Relaxed point defects in La4Mg3O9 (Cmc21)

Each is one defect in a periodic cell, named by the atoms that it adds and removes. Nearby atoms may have rearranged, and its site needn't be the most stable one. Unless it was free, the lattice is the bulk crystal's, which may come from another functional.

Sr in place of one La atom (La31Mg24O72Sr, charge -1), relaxed in r2SCAN:
128
Lattice="0 11.2817 0 0 5.6408 11.002 14.1131 -2.8204 0" pbc="T T T"
O 7.965 1.071 0.002
O 12.362 1.804 0.1
O 12.357 7.439 0.111
O 1.754 10.256 0.133
O 0.001 2.059 0.504
O 14.111 4.861 0.504
O 10.371 -0.02 1.343
O 3.808 2.768 1.319
O 9.976 2.837 1.345
O 10.359 5.623 1.347
O 4.16 5.658 1.336
O 3.773 8.444 1.35
O 9.971 8.472 1.347
O 4.136 -0.006 1.36
Mg 0.002 1.763 2.491
Mg 0.003 7.414 2.493
La 8.457 1.344 2.734
Mg 3.937 1.406 2.738
La 11.896 1.502 2.696
La 5.592 4.148 2.733
Mg 10.171 4.23 2.736
Sr 2.2 4.318 2.691
Mg 3.924 7.037 2.738
La 8.45 6.968 2.734
La 11.875 7.148 2.694
O 6.179 7.403 2.736
La 5.652 9.798 2.737
La 2.234 9.944 2.705
Mg 10.166 9.873 2.734
O 6.176 1.723 2.75
O 7.936 4.559 2.762
O 12.355 9.463 2.844
O 7.968 10.214 2.76
O 12.359 3.848 2.869
O 1.778 6.782 2.903
O 1.759 12.291 2.866
O 14.09 6.437 3.245
O 14.032 0.743 3.286
O 3.825 2.796 4.131
O 9.987 2.806 4.104
O 4.192 5.643 4.128
O 10.359 5.652 4.1
O 9.976 8.448 4.101
O 3.803 8.476 4.102
O 4.136 11.256 4.103
O 10.382 11.292 4.101
Mg 0.002 3.88 5.238
Mg 14.11 6.706 5.229
La 11.881 4.128 5.445
La 2.224 6.943 5.396
La 11.891 9.776 5.436
La 2.235 12.59 5.433
Mg 10.172 1.404 5.488
Mg 3.92 4.225 5.486
La 8.451 4.297 5.479
O 7.962 6.71 5.51
Mg 10.167 7.047 5.486
La 5.649 7.119 5.495
O 6.165 9.543 5.528
Mg 3.937 9.865 5.495
La 8.456 9.941 5.487
O 7.968 12.351 5.498
La 5.649 12.762 5.484
O 6.173 3.886 5.572
O 12.355 7.447 5.613
O 1.758 10.261 5.578
O 12.363 1.809 5.653
O 1.748 4.624 5.668
O 14.112 4.868 5.993
O 0.002 13.323 6.013
O 10.369 5.625 6.848
O 3.732 8.439 6.845
O 10.371 11.265 6.848
O 3.739 2.809 6.862
O 9.969 2.832 6.854
O 4.127 5.646 6.864
O 9.978 8.473 6.852
O 4.125 11.297 6.853
Mg 0 7.396 7.975
Mg 0.003 13.036 7.991
La 5.653 4.161 8.227
Mg 10.172 4.234 8.238
La 2.225 4.334 8.196
La 8.453 6.98 8.233
Mg 3.924 7.053 8.235
La 11.877 7.153 8.193
O 6.16 7.381 8.239
La 5.654 9.801 8.239
Mg 10.171 9.875 8.236
La 2.226 9.969 8.232
La 8.455 12.622 8.234
Mg 3.933 12.696 8.24
La 11.887 12.789 8.197
O 7.963 4.575 8.267
O 7.964 10.213 8.252
O 6.161 13.033 8.25
O 12.358 3.834 8.365
O 1.743 6.662 8.41
O 12.358 9.481 8.372
O 1.757 12.3 8.372
O 14.09 6.41 8.728
O 14.11 12.048 8.762
O 4.13 5.63 9.609
O 10.372 5.654 9.599
O 9.975 8.447 9.6
O 3.769 8.475 9.589
O 4.157 11.271 9.599
O 10.368 11.294 9.599
O 3.742 14.11 9.609
O 9.978 14.088 9.602
Mg 0.001 9.522 10.711
Mg 0.002 15.159 10.742
La 11.882 9.77 10.948
La 11.886 4.128 10.953
La 8.454 4.302 10.982
La 2.236 6.951 10.968
Mg 10.171 7.045 10.987
La 5.649 7.119 10.989
O 6.171 9.528 10.962
Mg 3.929 9.864 10.989
La 8.452 9.935 10.985
O 1.776 10.259 10.959
O 7.962 12.348 10.999
La 2.235 12.578 10.963
Mg 10.164 12.685 10.986
La 5.653 12.76 10.991
O 6.163 15.181 10.998
Mg 3.942 15.504 10.989

Sr in place of one La atom (La31Mg24O72Sr, charge +1), loosely relaxed in r2SCAN:
128
Lattice="0 11.2817 0 0 5.6408 11.002 14.1131 -2.8204 0" pbc="T T T"
Mg 3.918 4.301 0.039
O 1.781 4.69 0.005
O 12.362 1.756 0.109
O 12.362 7.46 0.093
O 1.767 10.13 0.101
O 6.093 3.857 0.169
O 0.031 2.045 0.519
O 14.099 4.846 0.487
O 10.329 -0.028 1.343
O 4.124 0.055 1.264
O 9.965 2.825 1.347
O 10.37 5.615 1.336
O 4.118 5.748 1.319
O 3.843 8.488 1.336
O 9.973 8.465 1.345
O 3.615 2.989 1.984
Mg 0.03 1.748 2.51
Mg 14.059 4.654 2.477
Mg 4.03 1.228 2.741
La 8.452 1.344 2.737
La 11.885 1.465 2.693
O 6.122 1.72 2.748
Mg 10.193 4.225 2.735
La 5.714 4.283 2.737
Sr 1.981 4.657 2.693
La 8.495 6.978 2.736
Mg 3.961 7.091 2.737
La 11.866 7.182 2.682
O 6.195 7.367 2.714
La 2.194 9.822 2.725
La 5.677 9.765 2.714
Mg 10.163 9.872 2.733
O 8.009 4.578 2.761
O 12.347 9.497 2.836
O 7.95 10.19 2.775
O 12.367 3.807 2.87
O 1.782 7.052 2.922
O 1.732 12.133 2.911
O 14.026 0.731 3.294
O 14.032 6.467 3.255
O 3.617 2.989 3.542
O 9.973 2.8 4.107
O 10.386 5.647 4.104
O 4.165 5.714 4.119
O 10 8.445 4.106
O 3.9 8.499 4.133
O 10.353 11.289 4.097
O 4.189 11.27 4.16
Mg 0.015 3.875 5.242
Mg 14.072 6.682 5.243
O 6.101 3.858 5.358
La 11.883 4.099 5.439
Mg 3.917 4.297 5.422
La 11.898 9.792 5.435
La 2.158 12.438 5.41
Mg 10.17 1.395 5.491
La 8.465 4.293 5.472
O 7.952 6.69 5.487
La 2.236 7.031 5.453
Mg 10.2 7.04 5.493
La 5.667 7.122 5.504
Mg 3.987 9.847 5.533
La 8.491 9.921 5.49
O 7.993 12.345 5.521
La 5.729 12.706 5.534
O 1.76 4.697 5.597
O 6.179 9.549 5.647
O 1.767 10.144 5.572
O 12.363 1.771 5.667
O 12.359 7.475 5.661
O 14.103 4.854 6.012
O 0.027 13.311 6.006
O 3.7 2.706 6.566
O 10.378 5.619 6.848
O 10.349 11.248 6.848
O 9.989 2.826 6.852
O 4.16 5.638 6.864
O 9.952 8.465 6.859
O 4.103 11.252 6.866
O 3.741 8.455 6.962
Mg 14.109 4.565 7.992
Mg 0.002 13.027 7.982
La 2.224 4.315 8.121
O 6.145 13.029 8.115
La 5.674 4.169 8.227
Mg 10.19 4.226 8.23
O 7.949 4.566 8.204
La 8.486 6.974 8.241
La 11.9 7.143 8.197
La 5.685 9.807 8.222
Mg 10.188 9.866 8.244
La 8.482 12.613 8.235
Mg 3.938 12.686 8.164
La 11.894 12.786 8.193
Mg 3.942 7.039 8.3
La 2.235 9.977 8.287
O 7.956 10.206 8.32
O 1.77 12.296 8.334
O 12.358 3.835 8.396
O 1.738 6.623 8.429
O 6.144 7.378 8.358
O 12.363 9.473 8.369
O 0.021 14.864 8.732
O 0.011 9.219 8.753
O 3.763 14.109 9.505
O 4.117 5.564 9.563
O 10.348 5.644 9.594
O 9.997 8.443 9.608
O 4.179 11.245 9.575
O 10.383 11.293 9.595
O 9.958 14.087 9.6
O 3.727 8.345 9.9
Mg 0.026 9.517 10.736
Mg 14.089 12.31 10.709
La 2.155 6.788 10.94
La 5.727 7.068 10.935
La 11.875 9.734 10.945
La 2.235 12.663 10.91
O 6.167 15.2 10.938
Mg 3.97 15.49 10.946
La 11.902 4.147 10.951
La 8.493 4.285 10.971
O 7.99 6.71 10.966
Mg 10.168 7.035 10.986
La 8.455 9.931 10.996
O 7.947 12.329 10.977
Mg 10.19 12.68 10.977
La 5.664 12.763 10.979

Sr in place of one La atom (La31Mg24O72Sr, charge +2, atomic moments summing to 0.9 μB), relaxed in r2SCAN:
128
Lattice="0 11.2817 0 0 5.6408 11.002 14.1131 -2.8204 0" pbc="T T T"
O 6.206 3.904 0.003
Mg 3.963 4.224 0.014
O 12.386 1.793 0.076
O 1.775 4.617 0.098
O 12.353 7.453 0.14
O 1.747 10.236 0.117
O 14.106 -0.773 0.498
O 14.084 4.864 0.536
O 4.082 0.001 1.323
O 10.379 -0.048 1.261
O 10.294 5.639 1.324
O 9.993 8.49 1.327
O 3.741 2.789 1.355
O 10.077 2.819 1.36
O 4.095 5.662 1.371
O 3.78 8.453 1.358
La 8.407 1.251 2.52
Mg 0.029 1.761 2.475
Mg 14.08 4.566 2.517
La 11.979 1.428 2.596
Mg 3.947 1.388 2.736
O 6.128 1.51 2.666
La 2.284 4.345 2.702
Mg 10.352 4.287 2.684
Mg 3.994 7.064 2.745
La 8.5 7.164 2.745
La 11.909 7.214 2.661
O 6.201 7.361 2.707
La 5.637 9.844 2.701
La 2.222 9.948 2.701
Mg 10.186 9.928 2.708
O 7.978 10.074 2.719
Sr 5.673 4.064 2.761
O 12.323 3.778 2.947
O 1.75 6.698 2.884
O 12.347 9.584 2.881
O 1.755 12.269 2.868
O 8.237 3.972 3.147
O 0.059 3.598 3.221
O 14.075 6.413 3.267
O 9.231 3.12 3.917
O 10.26 0.242 3.951
O 3.767 2.815 4.11
O 4.119 5.645 4.135
O 10.448 5.704 4.066
O 3.811 8.472 4.116
O 10.041 8.528 4.097
O 4.118 11.257 4.108
Mg 14.088 1.103 5.192
Mg 0.006 9.552 5.242
O 12.276 1.836 5.441
O 7.967 6.829 5.377
La 2.224 6.964 5.427
La 11.908 9.797 5.434
La 2.215 12.595 5.434
Mg 10.092 1.384 5.499
Mg 3.972 4.211 5.498
La 11.934 4.202 5.483
Mg 10.208 7.088 5.467
La 5.643 7.183 5.498
O 6.153 9.569 5.549
Mg 3.925 9.881 5.5
La 8.435 9.917 5.496
La 5.659 12.728 5.513
O 1.73 4.646 5.624
O 1.768 10.263 5.605
O 6.107 3.889 5.685
La 8.359 4.456 5.703
O 12.377 7.488 5.658
O 7.954 12.286 5.712
O 0.004 7.718 6.015
O 14.095 10.562 6.005
O 10.014 2.915 6.702
O 10.331 5.686 6.846
O 9.95 8.496 6.842
O 10.424 11.256 6.801
O 3.701 2.799 6.861
O 4.093 5.666 6.851
O 3.737 8.465 6.869
O 4.141 11.304 6.872
Mg 0.018 7.406 7.988
Mg 0.002 13.046 7.98
Mg 10.221 4.247 8.2
La 2.191 4.325 8.181
O 7.967 4.571 8.248
Mg 3.921 7.066 8.24
La 11.919 7.158 8.176
O 6.165 7.394 8.203
Mg 10.216 9.886 8.208
La 2.226 9.979 8.217
La 8.423 12.618 8.218
La 11.885 12.79 8.161
O 12.354 3.853 8.278
La 5.631 4.14 8.255
La 8.483 7.041 8.278
La 5.655 9.811 8.257
O 7.99 10.194 8.331
Mg 3.909 12.691 8.256
O 6.14 13.011 8.3
O 1.758 6.665 8.398
O 12.359 9.486 8.354
O 1.744 12.294 8.378
O 0.01 9.229 8.751
O 14.077 12.054 8.765
O 10.007 14.079 9.532
O 4.127 5.625 9.589
O 10.384 5.665 9.561
O 3.796 8.469 9.625
O 10.015 8.466 9.594
O 4.132 11.271 9.636
O 10.403 11.31 9.563
O 3.719 14.114 9.6
Mg 0.027 9.516 10.721
Mg 14.1 12.337 10.748
La 11.898 4.141 10.906
La 8.469 4.279 10.902
La 11.91 9.773 10.886
La 8.499 9.943 10.883
O 7.982 6.729 10.973
La 2.216 6.929 10.955
La 5.64 7.121 10.995
Mg 10.241 7.054 10.956
O 7.975 12.363 10.972
La 2.22 12.595 10.977
Mg 10.174 12.695 10.958
La 5.67 12.761 11
O 6.162 15.197 10.964
Mg 3.908 15.496 10.977
